Relaxed structures: Fm-3m Rb2O(110) on Pm-3m SrTiO3(100)

3 cells of Rb2O(110) on 6 of SrTiO3(100), with [1-1-2] along [010]; the film is strained by +0.8% and −5.0% in the plane and +1.7% along its normal. The learned potential PET-MAD placed the film on the substrate, for up to three pairs of terminations. DFT then relaxed up to 6 Å on each side of the interface, with the rest of the substrate held and the rest of the film rigid, and the same atoms of each slab alone.

The interface (114 O, 48 Rb, 30 Sr and 30 Ti atoms), relaxed in r2SCAN+rVV10:
222
Lattice="7.804 0 0 0 11.7059 0 0 0 50.4" pbc="T T F"
O 1.948 1.948 6.598
O 5.85 1.948 6.598
O 1.948 5.85 6.598
O 5.85 5.85 6.598
O 1.948 9.752 6.598
O 5.85 9.752 6.598
Sr 0.004 0.002 6.806
Sr 3.906 0.002 6.806
Sr 0.004 3.904 6.806
Sr 3.906 3.904 6.806
Sr 0.004 7.806 6.806
Sr 3.906 7.806 6.806
O 3.901 1.949 8.544
O 7.803 1.949 8.544
Ti 1.952 1.952 8.498
Ti 5.854 1.952 8.498
O 1.95 3.9 8.543
O 5.852 3.9 8.543
Ti 1.952 5.854 8.498
O 3.901 5.851 8.544
Ti 5.854 5.854 8.498
O 7.803 5.851 8.544
O 1.95 7.802 8.543
O 5.852 7.802 8.543
Ti 1.952 9.756 8.498
O 3.901 9.753 8.544
Ti 5.854 9.756 8.498
O 7.803 9.753 8.544
O 1.95 11.704 8.543
O 5.852 11.704 8.543
O 1.95 1.949 10.509
O 5.852 1.949 10.509
O 1.95 5.851 10.509
O 5.852 5.851 10.509
O 1.95 9.753 10.509
O 5.852 9.753 10.509
Sr 0.002 0.001 10.551
Sr 3.904 0.001 10.551
Sr 0.002 3.903 10.551
Sr 3.904 3.903 10.551
Sr 0.002 7.805 10.551
Sr 3.904 7.805 10.551
O 1.951 0 12.444
O 5.853 0 12.444
O 0 1.951 12.444
Ti 1.951 1.951 12.444
O 3.902 1.951 12.444
Ti 5.853 1.951 12.444
O 1.951 3.902 12.444
O 5.853 3.902 12.444
O 0 5.853 12.444
Ti 1.951 5.853 12.444
O 3.902 5.853 12.444
Ti 5.853 5.853 12.444
O 1.951 7.804 12.444
O 5.853 7.804 12.444
O 0 9.755 12.444
Ti 1.951 9.755 12.444
O 3.902 9.755 12.444
Ti 5.853 9.755 12.444
Sr 0 0 14.395
Sr 3.902 0 14.395
O 1.951 1.951 14.395
O 5.853 1.951 14.395
Sr 0 3.902 14.395
Sr 3.902 3.902 14.395
O 1.951 5.853 14.395
O 5.853 5.853 14.395
Sr 0 7.804 14.395
Sr 3.902 7.804 14.395
O 1.951 9.755 14.395
O 5.853 9.755 14.395
O 1.951 0 16.346
O 5.853 0 16.346
O 0 1.951 16.346
Ti 1.951 1.951 16.346
O 3.902 1.951 16.346
Ti 5.853 1.951 16.346
O 1.951 3.902 16.346
O 5.853 3.902 16.346
O 0 5.853 16.346
Ti 1.951 5.853 16.346
O 3.902 5.853 16.346
Ti 5.853 5.853 16.346
O 1.951 7.804 16.346
O 5.853 7.804 16.346
O 0 9.755 16.346
Ti 1.951 9.755 16.346
O 3.902 9.755 16.346
Ti 5.853 9.755 16.346
Sr 0 0 18.297
Sr 3.902 0 18.297
O 1.951 1.951 18.297
O 5.853 1.951 18.297
Sr 0 3.902 18.297
Sr 3.902 3.902 18.297
O 1.951 5.853 18.297
O 5.853 5.853 18.297
Sr 0 7.804 18.297
Sr 3.902 7.804 18.297
O 1.951 9.755 18.297
O 5.853 9.755 18.297
O 5.855 0.001 20.193
Ti 5.852 1.938 20.18
O 1.95 3.919 20.229
Ti 1.949 5.851 20.173
O 1.952 7.786 20.239
Ti 5.85 9.764 20.18
O 1.948 0.001 20.286
Ti 1.952 1.964 20.314
O 3.917 1.952 20.255
O 7.793 1.954 20.26
O 5.853 3.881 20.295
O 0.007 5.854 20.257
O 3.894 5.852 20.257
Ti 5.851 5.851 20.339
O 5.849 7.826 20.292
Ti 1.947 9.745 20.309
O 3.911 9.756 20.253
O 7.789 9.752 20.254
Sr 0.117 0.008 22.244
O 5.856 1.84 22.199
O 1.96 2.009 22.2
O 1.948 5.839 22.18
O 5.85 5.856 22.219
Sr 3.89 7.812 22.243
Sr 7.798 7.807 22.249
O 1.941 9.708 22.196
O 5.839 9.865 22.192
Sr 3.779 11.703 22.25
Sr 0.005 3.889 22.251
Sr 3.904 3.895 22.252
Ti 5.863 1.919 23.969
Ti 1.948 5.848 23.958
Ti 5.838 9.785 23.962
O 1.946 0.005 24.118
O 3.947 1.935 24.208
O 7.766 1.94 24.209
O 5.839 3.838 24.192
O 1.96 3.948 24.238
O 0.025 5.841 24.202
O 3.867 5.859 24.201
O 1.934 7.752 24.21
O 5.856 7.868 24.192
O 3.93 9.763 24.197
O 7.75 9.772 24.183
Ti 1.998 1.94 24.411
Ti 5.849 5.857 24.39
Ti 1.904 9.768 24.377
O 5.848 11.703 24.397
O 2.013 1.945 26.218
Rb 7.773 3.844 26.187
O 5.841 5.863 26.2
Rb 3.89 7.859 26.168
O 1.87 9.763 26.175
Rb 0.034 0.097 26.26
Rb 3.917 3.931 26.266
Rb 0.024 7.732 26.266
Rb 3.872 11.577 26.305
Rb 1.853 9.122 28.935
Rb 1.583 3.069 29.028
Rb 6.897 5.16 29.093
O 1.685 6.084 29.245
Rb 4.292 1.25 29.251
O 6.828 2.176 29.301
Rb 4.253 7.016 29.283
O 4.356 10.039 29.329
Rb 6.866 10.951 29.296
Rb 0.351 1.218 31.593
O 2.966 2.192 31.592
Rb 5.577 3.181 31.591
Rb 2.952 5.12 31.593
O 5.567 6.094 31.592
Rb 0.374 7.083 31.591
Rb 5.553 9.022 31.593
O 0.364 9.996 31.592
Rb 2.975 10.985 31.591
Rb 4.253 1.218 34.004
O 6.867 2.192 34.003
Rb 1.675 3.181 34.002
Rb 6.854 5.12 34.004
O 1.665 6.094 34.003
Rb 4.276 7.083 34.002
Rb 1.651 9.022 34.004
O 4.266 9.996 34.003
Rb 6.877 10.985 34.002
Rb 0.351 1.218 36.414
O 2.966 2.192 36.414
Rb 5.577 3.181 36.413
Rb 2.952 5.12 36.414
O 5.567 6.094 36.414
Rb 0.374 7.083 36.413
Rb 5.553 9.022 36.414
O 0.364 9.996 36.414
Rb 2.975 10.985 36.413
Rb 4.253 1.218 38.825
O 6.867 2.192 38.824
Rb 1.675 3.181 38.823
Rb 6.854 5.12 38.825
O 1.665 6.094 38.824
Rb 4.276 7.083 38.823
Rb 1.651 9.022 38.825
O 4.266 9.996 38.824
Rb 6.877 10.985 38.823
Rb 0.355 1.208 41.228
Rb 5.567 3.194 41.229
Rb 2.956 5.11 41.228
Rb 0.365 7.096 41.229
Rb 5.558 9.012 41.228
Rb 2.966 10.998 41.229
O 2.96 2.199 41.407
O 5.561 6.101 41.407
O 0.359 10.003 41.407
O 6.864 2.197 43.404
O 1.662 6.099 43.404
O 4.263 10.001 43.404
Rb 4.3 1.182 43.767
Rb 1.638 3.215 43.759
Rb 6.902 5.084 43.767
Rb 4.239 7.117 43.759
Rb 1.699 8.986 43.767
Rb 6.84 11.019 43.759

The strained slab of Fm-3m Rb2O(110) alone (24 O and 48 Rb atoms), relaxed in r2SCAN+rVV10:
72
Lattice="7.804 0 0 0 11.7059 0 0 0 30.24" pbc="T T F"
Rb 0.341 1.185 6.614
Rb 5.481 3.204 6.614
Rb 2.942 5.083 6.604
Rb 0.273 7.097 6.623
Rb 5.549 8.993 6.601
Rb 2.875 11.004 6.612
O 2.908 2.196 6.926
O 5.509 6.091 6.926
O 0.306 9.998 6.928
O 6.811 2.196 8.958
O 1.606 6.097 8.957
O 4.21 10 8.952
Rb 4.202 1.195 9.115
Rb 1.615 3.195 9.118
Rb 6.802 5.097 9.121
Rb 4.215 7.095 9.113
Rb 1.602 9.001 9.118
Rb 6.816 10.997 9.119
Rb 0.291 1.216 11.515
O 2.906 2.19 11.514
Rb 5.517 3.179 11.513
Rb 2.893 5.118 11.515
O 5.508 6.092 11.514
Rb 0.315 7.081 11.513
Rb 5.494 9.02 11.515
O 0.305 9.994 11.514
Rb 2.916 10.983 11.513
Rb 4.193 1.216 13.925
O 6.808 2.19 13.924
Rb 1.615 3.179 13.923
Rb 6.795 5.118 13.925
O 1.605 6.092 13.924
Rb 4.217 7.081 13.923
Rb 1.592 9.02 13.925
O 4.207 9.994 13.924
Rb 6.818 10.983 13.923
Rb 0.291 1.216 16.336
O 2.906 2.19 16.335
Rb 5.517 3.179 16.334
Rb 2.893 5.118 16.336
O 5.508 6.092 16.335
Rb 0.315 7.081 16.334
Rb 5.494 9.02 16.336
O 0.305 9.994 16.335
Rb 2.916 10.983 16.334
Rb 4.193 1.216 18.746
O 6.808 2.19 18.746
Rb 1.615 3.179 18.745
Rb 6.795 5.118 18.746
O 1.605 6.092 18.746
Rb 4.217 7.081 18.745
Rb 1.592 9.02 18.746
O 4.207 9.994 18.746
Rb 6.818 10.983 18.745
Rb 0.296 1.206 21.15
Rb 2.897 5.108 21.15
Rb 5.498 9.01 21.15
Rb 5.508 3.192 21.151
Rb 0.305 7.094 21.151
Rb 2.907 10.996 21.151
O 2.901 2.197 21.329
O 5.502 6.099 21.329
O 0.299 10.001 21.329
O 6.805 2.195 23.325
O 1.602 6.097 23.325
O 4.204 9.999 23.325
Rb 4.241 1.18 23.688
Rb 1.579 3.213 23.68
Rb 6.842 5.082 23.688
Rb 4.18 7.115 23.68
Rb 1.64 8.984 23.688
Rb 6.781 11.017 23.68

The interface (114 O, 48 Rb, 30 Sr and 30 Ti atoms), relaxed in r2SCAN+rVV10:
222
Lattice="7.804 0 0 0 11.7059 0 0 0 51.2" pbc="T T F"
O 1.989 0.035 6.856
O 5.891 0.035 6.856
Ti 1.89 1.905 6.949
Ti 5.792 1.905 6.949
O 0.046 1.98 6.862
O 3.948 1.98 6.862
O 1.989 3.937 6.856
O 5.891 3.937 6.856
Ti 1.89 5.806 6.949
Ti 5.792 5.806 6.949
O 0.046 5.881 6.862
O 3.948 5.881 6.862
O 1.989 7.839 6.856
O 5.891 7.839 6.856
Ti 1.89 9.708 6.949
Ti 5.792 9.708 6.949
O 0.046 9.783 6.862
O 3.948 9.783 6.862
Sr 3.867 3.886 8.69
Sr 7.769 3.886 8.69
Sr 3.867 7.787 8.69
Sr 7.769 7.787 8.69
Sr 3.867 11.69 8.69
Sr 7.769 11.69 8.69
O 1.97 1.957 8.79
O 5.872 1.957 8.79
O 1.97 5.859 8.79
O 5.872 5.859 8.79
O 1.97 9.761 8.79
O 5.872 9.761 8.79
O 1.979 0.001 10.741
O 5.881 0.001 10.741
O 0.022 1.952 10.74
O 3.924 1.952 10.74
O 1.979 3.902 10.741
O 5.881 3.902 10.741
O 0.022 5.854 10.74
O 3.924 5.854 10.74
O 1.979 7.804 10.741
O 5.881 7.804 10.741
O 0.022 9.756 10.74
O 3.924 9.756 10.74
Ti 1.908 1.948 10.758
Ti 5.81 1.948 10.758
Ti 1.908 5.85 10.758
Ti 5.81 5.85 10.758
Ti 1.908 9.752 10.758
Ti 5.81 9.752 10.758
Sr 0 0 12.68
Sr 3.902 0 12.68
O 1.951 1.951 12.68
O 5.853 1.951 12.68
Sr 0 3.902 12.68
Sr 3.902 3.902 12.68
O 1.951 5.853 12.68
O 5.853 5.853 12.68
Sr 0 7.804 12.68
Sr 3.902 7.804 12.68
O 1.951 9.755 12.68
O 5.853 9.755 12.68
O 1.951 0 14.631
O 5.853 0 14.631
O 0 1.951 14.631
Ti 1.951 1.951 14.631
O 3.902 1.951 14.631
Ti 5.853 1.951 14.631
O 1.951 3.902 14.631
O 5.853 3.902 14.631
O 0 5.853 14.631
Ti 1.951 5.853 14.631
O 3.902 5.853 14.631
Ti 5.853 5.853 14.631
O 1.951 7.804 14.631
O 5.853 7.804 14.631
O 0 9.755 14.631
Ti 1.951 9.755 14.631
O 3.902 9.755 14.631
Ti 5.853 9.755 14.631
Sr 0 0 16.582
Sr 3.902 0 16.582
O 1.951 1.951 16.582
O 5.853 1.951 16.582
Sr 0 3.902 16.582
Sr 3.902 3.902 16.582
O 1.951 5.853 16.582
O 5.853 5.853 16.582
Sr 0 7.804 16.582
Sr 3.902 7.804 16.582
O 1.951 9.755 16.582
O 5.853 9.755 16.582
O 1.951 0 18.533
O 5.853 0 18.533
O 0 1.951 18.533
Ti 1.951 1.951 18.533
O 3.902 1.951 18.533
Ti 5.853 1.951 18.533
O 1.951 3.902 18.533
O 5.853 3.902 18.533
O 0 5.853 18.533
Ti 1.951 5.853 18.533
O 3.902 5.853 18.533
Ti 5.853 5.853 18.533
O 1.951 7.804 18.533
O 5.853 7.804 18.533
O 0 9.755 18.533
Ti 1.951 9.755 18.533
O 3.902 9.755 18.533
Ti 5.853 9.755 18.533
Sr 3.901 0.005 20.423
Sr 3.901 3.901 20.423
Sr 7.803 7.806 20.415
O 1.895 1.948 20.484
O 5.91 1.951 20.484
Sr 0.003 3.913 20.455
O 1.959 5.843 20.471
O 5.854 5.847 20.471
Sr 3.901 7.806 20.456
O 1.956 9.761 20.472
O 5.844 9.766 20.473
Sr 7.799 11.698 20.456
O 3.904 1.952 22.319
O 5.86 0.001 22.447
O 1.946 3.901 22.441
O 5.859 3.908 22.429
O 3.908 5.835 22.424
O 0.007 5.878 22.414
O 1.957 7.806 22.394
O 5.851 7.803 22.394
O 7.801 9.734 22.412
O 3.9 9.775 22.433
O 1.949 11.7 22.432
Ti 1.921 1.944 22.47
Ti 5.878 1.968 22.471
Ti 1.961 5.873 22.46
Ti 5.847 5.858 22.461
Ti 5.837 9.746 22.462
Ti 1.95 9.758 22.464
O 0.001 1.951 22.559
Sr 3.927 0.054 24.041
Sr 3.872 3.861 24.041
Sr 7.799 7.809 24.04
O 2.14 1.926 24.394
O 5.665 1.978 24.395
Sr 0.056 4.007 24.363
O 1.958 5.898 24.382
O 5.88 5.891 24.388
Sr 3.904 7.804 24.409
O 1.922 9.714 24.392
O 5.86 9.707 24.39
Sr 7.749 11.613 24.366
O 0.13 4.029 26.828
O 7.691 11.605 26.843
Rb 1.706 1.862 27.008
Rb 6.11 2.06 27.008
Rb 5.369 5.366 26.953
O 3.91 7.79 27.026
Rb 2.41 10.232 26.961
Rb 1.52 6.427 27.068
Rb 6.217 9.278 27.101
Rb 7.712 4.728 29.531
Rb 0.216 10.818 29.563
O 0.069 7.804 29.695
Rb 2.671 8.668 29.749
O 2.769 0.02 29.819
O 5.189 3.826 29.845
Rb 5.302 6.897 29.773
Rb 5.265 0.904 29.869
Rb 2.692 2.97 29.862
Rb 1.395 0.961 32.156
Rb 6.574 2.899 32.158
O 1.385 3.873 32.157
Rb 3.996 4.863 32.156
Rb 1.371 6.801 32.158
O 3.986 7.775 32.157
Rb 6.597 8.765 32.156
Rb 3.973 10.703 32.158
O 6.587 11.677 32.157
Rb 5.297 0.961 34.566
Rb 2.672 2.899 34.568
O 5.287 3.873 34.568
Rb 0.094 4.863 34.566
Rb 5.273 6.801 34.568
O 0.084 7.775 34.568
Rb 2.695 8.765 34.566
Rb 0.071 10.703 34.568
O 2.685 11.677 34.568
Rb 1.395 0.961 36.977
Rb 6.574 2.899 36.979
O 1.385 3.873 36.978
Rb 3.996 4.863 36.977
Rb 1.371 6.801 36.979
O 3.986 7.775 36.978
Rb 6.597 8.765 36.977
Rb 3.973 10.703 36.979
O 6.587 11.677 36.978
Rb 5.297 0.961 39.388
Rb 2.672 2.899 39.389
O 5.287 3.873 39.389
Rb 0.094 4.863 39.388
Rb 5.273 6.801 39.389
O 0.084 7.775 39.389
Rb 2.695 8.765 39.388
Rb 0.071 10.703 39.389
O 2.685 11.677 39.389
Rb 1.385 0.974 41.794
Rb 6.578 2.889 41.793
Rb 3.986 4.875 41.794
Rb 1.375 6.791 41.793
Rb 6.588 8.777 41.794
Rb 3.977 10.693 41.793
O 1.379 3.881 41.972
O 3.981 7.783 41.972
O 6.582 11.685 41.972
O 5.283 3.879 43.968
O 0.081 7.781 43.968
O 2.682 11.683 43.968
Rb 5.26 0.994 44.324
Rb 2.719 2.864 44.331
Rb 0.057 4.896 44.324
Rb 5.321 6.765 44.331
Rb 2.658 8.798 44.324
Rb 0.118 10.668 44.331
